Relaxed structures: Pm-3m NbIr3(100) on P63mc InN(10-10)

4 cells of NbIr3(100) on 3 of InN(10-10), with [011] along [0001]; the film is strained by +4.1% and −3.4% in the plane and −0.2% along its normal. The learned potential PET-MAD placed the film on the substrate, for up to three pairs of terminations. DFT then relaxed up to 6 Å on each side of the interface, with the rest of the substrate held and the rest of the film rigid, and the same atoms of each slab alone.

The interface (48 In, 36 Ir, 48 N and 12 Nb atoms), relaxed in r2SCAN+rVV10:
144
Lattice="0 5.723 0 -10.6212 0 0 0 0 48" pbc="T T F"
N -8.852 3.538 6.865
N -5.312 3.538 6.865
N -1.771 3.538 6.865
In -8.853 5.551 7.154
In -5.313 5.551 7.154
In -1.772 5.551 7.154
In -7.081 2.881 7.796
In -3.54 2.881 7.796
In 0 2.881 7.796
N -7.083 0.724 7.88
N -3.542 0.724 7.88
N -0.002 0.724 7.88
N -7.081 3.559 9.913
N -3.541 3.559 9.913
N -0.001 3.559 9.913
In -7.082 5.714 9.981
In -3.542 5.714 9.981
In -0.001 5.714 9.981
N -8.852 0.715 10.941
N -5.312 0.715 10.941
N -1.772 0.715 10.941
In -8.851 2.888 10.931
In -5.311 2.888 10.931
In -1.771 2.888 10.931
In -8.851 0.011 12.986
In -5.311 0.011 12.986
In -1.77 0.011 12.986
N -8.851 3.566 12.986
N -5.311 3.566 12.986
N -1.77 3.566 12.986
N -7.081 0.705 14.008
N -3.54 0.705 14.008
N 0 0.705 14.008
In -7.081 2.872 14.008
In -3.54 2.872 14.008
In 0 2.872 14.008
In -7.081 0.011 16.052
In -3.54 0.011 16.052
In 0 0.011 16.052
N -7.081 3.566 16.052
N -3.54 3.566 16.052
N 0 3.566 16.052
N -8.851 0.705 17.074
N -5.311 0.705 17.074
N -1.77 0.705 17.074
In -8.851 2.872 17.074
In -5.311 2.872 17.074
In -1.77 2.872 17.074
In -8.851 0.011 19.118
In -5.311 0.011 19.118
In -1.77 0.011 19.118
N -8.851 3.566 19.118
N -5.311 3.566 19.118
N -1.77 3.566 19.118
N -7.081 0.705 20.14
N -3.54 0.705 20.14
N 0 0.705 20.14
In -7.081 2.872 20.14
In -3.54 2.872 20.14
In 0 2.872 20.14
In -7.081 0.011 22.184
In -3.54 0.011 22.184
In 0 0.011 22.184
N -7.081 3.566 22.184
N -3.54 3.566 22.184
N 0 3.566 22.184
N -8.851 0.705 23.206
N -5.311 0.705 23.206
N -1.77 0.705 23.206
In -8.851 2.872 23.206
In -5.311 2.872 23.206
In -1.77 2.872 23.206
In -5.354 0.009 25.238
In -1.725 0.009 25.238
N -5.343 3.58 25.208
N -1.736 3.58 25.208
In -8.85 0.041 25.318
N -8.85 3.583 25.273
In -3.539 2.847 26.091
N -3.539 0.698 26.206
In -7.067 2.896 26.289
In -0.012 2.896 26.289
N -7.053 0.722 26.382
N -0.026 0.723 26.381
N -3.538 3.544 28.052
In -3.538 5.652 28.166
N -6.973 3.629 28.315
N -0.103 3.629 28.315
In -6.972 0.067 28.478
In -0.105 0.067 28.477
N -8.849 0.836 29.278
In -5.143 2.954 29.343
In -1.934 2.954 29.343
In -8.849 3.1 29.299
N -5.081 0.735 29.568
N -1.996 0.735 29.568
Nb -3.539 0.471 31.102
Nb -8.849 0.722 31.259
Ir -6.174 0.888 31.531
Ir -0.903 0.888 31.531
Ir -3.537 3.722 31.554
Ir -8.848 3.758 31.783
Nb -6.254 3.81 31.808
Nb -0.82 3.81 31.807
Ir -10.178 2.228 33.484
Ir -7.518 2.229 33.485
Ir -4.844 2.278 33.464
Ir -2.23 2.279 33.465
Ir -4.844 5.213 33.494
Ir -2.23 5.212 33.495
Ir -10.171 5.272 33.532
Ir -7.525 5.272 33.532
Nb -6.185 3.714 35.398
Nb -0.891 3.714 35.398
Ir -8.848 3.76 35.421
Ir -3.538 3.757 35.427
Nb -8.848 0.913 35.524
Ir -6.182 0.889 35.454
Nb -3.537 0.909 35.504
Ir -0.893 0.889 35.454
Ir -10.175 2.319 37.364
Ir -7.521 2.322 37.366
Ir -4.864 2.319 37.364
Ir -2.21 2.322 37.366
Ir -10.176 5.184 37.366
Ir -7.52 5.181 37.364
Ir -4.865 5.184 37.366
Ir -2.209 5.181 37.364
Ir -6.193 0.886 39.328
Ir -0.882 0.886 39.328
Ir -8.848 3.747 39.328
Ir -3.538 3.747 39.328
Nb -8.847 0.893 39.389
Nb -3.536 0.893 39.389
Nb -6.192 3.755 39.389
Nb -0.881 3.755 39.389
Ir -7.517 2.321 41.15
Ir -2.207 2.321 41.15
Ir -10.173 5.183 41.15
Ir -4.862 5.183 41.15
Ir -10.173 2.314 41.15
Ir -4.862 2.314 41.15
Ir -7.518 5.176 41.15
Ir -2.207 5.176 41.15

The strained slab of Pm-3m NbIr3(100) alone (36 Ir and 12 Nb atoms), relaxed in r2SCAN+rVV10:
48
Lattice="0 5.723 0 -10.6212 0 0 0 0 23.04" pbc="T T F"
Nb -8.848 0.905 6.734
Nb -3.537 0.905 6.734
Nb -6.192 3.766 6.734
Nb -0.882 3.766 6.734
Ir -6.192 0.904 6.775
Ir -0.882 0.904 6.775
Ir -8.848 3.766 6.775
Ir -3.537 3.766 6.775
Ir -10.176 2.335 8.62
Ir -7.52 2.336 8.621
Ir -4.865 2.335 8.62
Ir -2.209 2.336 8.621
Ir -10.175 5.197 8.621
Ir -7.52 5.196 8.62
Ir -4.865 5.197 8.621
Ir -2.21 5.196 8.62
Nb -8.848 0.906 10.623
Ir -6.193 0.904 10.57
Nb -3.537 0.906 10.623
Ir -0.882 0.904 10.57
Ir -8.848 3.766 10.57
Nb -6.193 3.767 10.623
Ir -3.537 3.766 10.57
Nb -0.882 3.767 10.623
Ir -10.175 2.334 12.501
Ir -7.521 2.337 12.502
Ir -4.865 2.334 12.501
Ir -2.21 2.337 12.502
Ir -10.176 5.199 12.502
Ir -7.52 5.196 12.501
Ir -4.866 5.199 12.502
Ir -2.209 5.196 12.501
Nb -8.847 0.908 14.525
Ir -6.193 0.901 14.464
Nb -3.537 0.908 14.525
Ir -0.883 0.901 14.464
Ir -8.849 3.762 14.464
Nb -6.192 3.77 14.525
Ir -3.538 3.762 14.464
Nb -0.881 3.77 14.525
Ir -10.173 2.33 16.287
Ir -7.518 2.337 16.286
Ir -4.863 2.33 16.287
Ir -2.207 2.337 16.286
Ir -10.173 5.198 16.286
Ir -7.518 5.191 16.287
Ir -4.862 5.198 16.286
Ir -2.207 5.191 16.287

The interface (48 In, 36 Ir, 48 N and 12 Nb atoms), relaxed in r2SCAN+rVV10:
144
Lattice="0 5.723 0 -10.6212 0 0 0 0 48" pbc="T T F"
N -8.852 3.538 6.912
N -5.312 3.538 6.912
N -1.771 3.538 6.912
In -8.853 5.551 7.201
In -5.313 5.551 7.201
In -1.772 5.551 7.201
In -7.081 2.881 7.843
In -3.54 2.881 7.843
In 0 2.881 7.843
N -7.083 0.724 7.927
N -3.542 0.724 7.927
N -0.002 0.724 7.927
N -7.081 3.559 9.96
N -3.541 3.559 9.96
N -0.001 3.559 9.96
In -7.082 5.714 10.028
In -3.542 5.714 10.028
In -0.001 5.714 10.028
N -8.852 0.715 10.988
N -5.312 0.715 10.988
N -1.772 0.715 10.988
In -8.851 2.888 10.978
In -5.311 2.888 10.978
In -1.771 2.888 10.978
In -8.851 0.011 13.033
In -5.311 0.011 13.033
In -1.77 0.011 13.033
N -8.851 3.566 13.033
N -5.311 3.566 13.033
N -1.77 3.566 13.033
N -7.081 0.705 14.055
N -3.54 0.705 14.055
N 0 0.705 14.055
In -7.081 2.872 14.055
In -3.54 2.872 14.055
In 0 2.872 14.055
In -7.081 0.011 16.099
In -3.54 0.011 16.099
In 0 0.011 16.099
N -7.081 3.566 16.099
N -3.54 3.566 16.099
N 0 3.566 16.099
N -8.851 0.705 17.121
N -5.311 0.705 17.121
N -1.77 0.705 17.121
In -8.851 2.872 17.121
In -5.311 2.872 17.121
In -1.77 2.872 17.121
In -8.851 0.011 19.166
In -5.311 0.011 19.166
In -1.77 0.011 19.166
N -8.851 3.566 19.166
N -5.311 3.566 19.166
N -1.77 3.566 19.166
N -7.081 0.705 20.188
N -3.54 0.705 20.188
N 0 0.705 20.188
In -7.081 2.872 20.188
In -3.54 2.872 20.188
In 0 2.872 20.188
In -7.081 0.011 22.232
In -3.54 0.011 22.232
In 0 0.011 22.232
N -7.081 3.566 22.232
N -3.54 3.566 22.232
N 0 3.566 22.232
N -8.851 0.705 23.254
N -5.311 0.705 23.254
N -1.77 0.705 23.254
In -8.851 2.872 23.254
In -5.311 2.872 23.254
In -1.77 2.872 23.254
In -8.867 0.026 25.314
In -5.292 0.026 25.314
In -1.769 0.029 25.325
N -8.858 3.587 25.271
N -5.301 3.587 25.271
N -1.769 3.591 25.264
In -7.08 2.879 26.25
N -7.08 0.72 26.307
In -3.531 2.884 26.259
In -0.007 2.883 26.259
N -3.526 0.721 26.401
N -0.012 0.721 26.402
N -7.079 3.612 28.251
N -3.51 3.637 28.252
N -0.026 3.637 28.252
In -7.078 0.028 28.363
In -10.618 0.055 28.486
In -3.539 0.054 28.486
In -8.878 2.976 29.27
In -5.279 2.976 29.27
N -8.795 0.801 29.388
N -5.361 0.801 29.388
In -1.768 3.021 29.36
N -1.768 0.801 29.69
Ir -8.457 0.911 31.442
Ir -5.697 0.911 31.442
Ir -3.062 0.991 31.49
Ir -0.47 0.99 31.491
Ir -3.118 3.804 31.605
Ir -0.415 3.804 31.604
Ir -8.396 3.876 31.678
Ir -5.758 3.876 31.679
Nb -7.077 2.345 33.304
Nb -1.766 2.373 33.326
Ir -9.72 2.321 33.409
Ir -4.434 2.321 33.409
Ir -1.766 5.247 33.415
Nb -9.741 5.333 33.353
Nb -4.413 5.333 33.353
Ir -7.077 5.402 33.427
Ir -3.095 3.828 35.347
Ir -0.437 3.829 35.347
Ir -8.407 0.992 35.39
Ir -5.747 0.99 35.39
Ir -3.093 0.966 35.369
Ir -0.439 0.964 35.369
Ir -8.403 3.841 35.356
Ir -5.751 3.843 35.356
Nb -7.075 2.411 37.24
Nb -1.765 2.411 37.24
Nb -9.73 5.272 37.24
Nb -4.42 5.272 37.24
Ir -9.734 2.409 37.291
Ir -4.423 2.409 37.291
Ir -7.079 5.27 37.291
Ir -1.768 5.27 37.291
Ir -8.403 0.981 39.246
Ir -5.747 0.973 39.246
Ir -3.092 0.981 39.246
Ir -0.436 0.973 39.246
Ir -8.402 3.835 39.246
Ir -5.747 3.842 39.246
Ir -3.091 3.835 39.246
Ir -0.437 3.842 39.246
Ir -9.73 2.41 41.105
Nb -7.074 2.408 41.124
Ir -4.42 2.41 41.105
Nb -1.763 2.408 41.124
Nb -9.729 5.27 41.124
Ir -7.075 5.271 41.105
Nb -4.418 5.27 41.124
Ir -1.764 5.271 41.105

The strained slab of Pm-3m NbIr3(100) alone (36 Ir and 12 Nb atoms), relaxed in r2SCAN+rVV10:
48
Lattice="0 5.723 0 -10.6212 0 0 0 0 23.04" pbc="T T F"
Ir -8.404 0.993 6.733
Ir -5.749 0.993 6.733
Ir -3.094 0.993 6.733
Ir -0.438 0.993 6.733
Ir -8.404 3.854 6.733
Ir -5.749 3.854 6.733
Ir -3.094 3.854 6.733
Ir -0.438 3.854 6.733
Nb -7.077 2.424 8.472
Nb -1.766 2.425 8.472
Nb -9.732 5.285 8.472
Nb -4.421 5.285 8.472
Ir -9.732 2.423 8.596
Ir -4.421 2.423 8.596
Ir -7.077 5.285 8.596
Ir -1.766 5.285 8.596
Ir -8.404 0.993 10.527
Ir -5.749 0.992 10.527
Ir -3.093 0.993 10.527
Ir -0.438 0.992 10.527
Ir -8.404 3.853 10.527
Ir -5.749 3.855 10.527
Ir -3.093 3.853 10.527
Ir -0.438 3.855 10.527
Nb -7.075 2.425 12.408
Nb -1.764 2.425 12.408
Nb -9.73 5.286 12.408
Nb -4.419 5.286 12.408
Ir -9.734 2.422 12.459
Ir -4.423 2.422 12.459
Ir -7.078 5.284 12.459
Ir -1.768 5.284 12.459
Ir -8.402 0.994 14.414
Ir -5.746 0.987 14.414
Ir -3.092 0.994 14.414
Ir -0.435 0.987 14.414
Ir -8.401 3.849 14.414
Ir -3.091 3.849 14.414
Ir -5.747 3.856 14.414
Ir -0.436 3.856 14.414
Ir -9.73 2.424 16.273
Nb -7.073 2.422 16.292
Ir -4.419 2.424 16.273
Nb -1.763 2.422 16.292
Nb -9.729 5.284 16.292
Ir -7.075 5.285 16.273
Nb -4.418 5.284 16.292
Ir -1.764 5.285 16.273
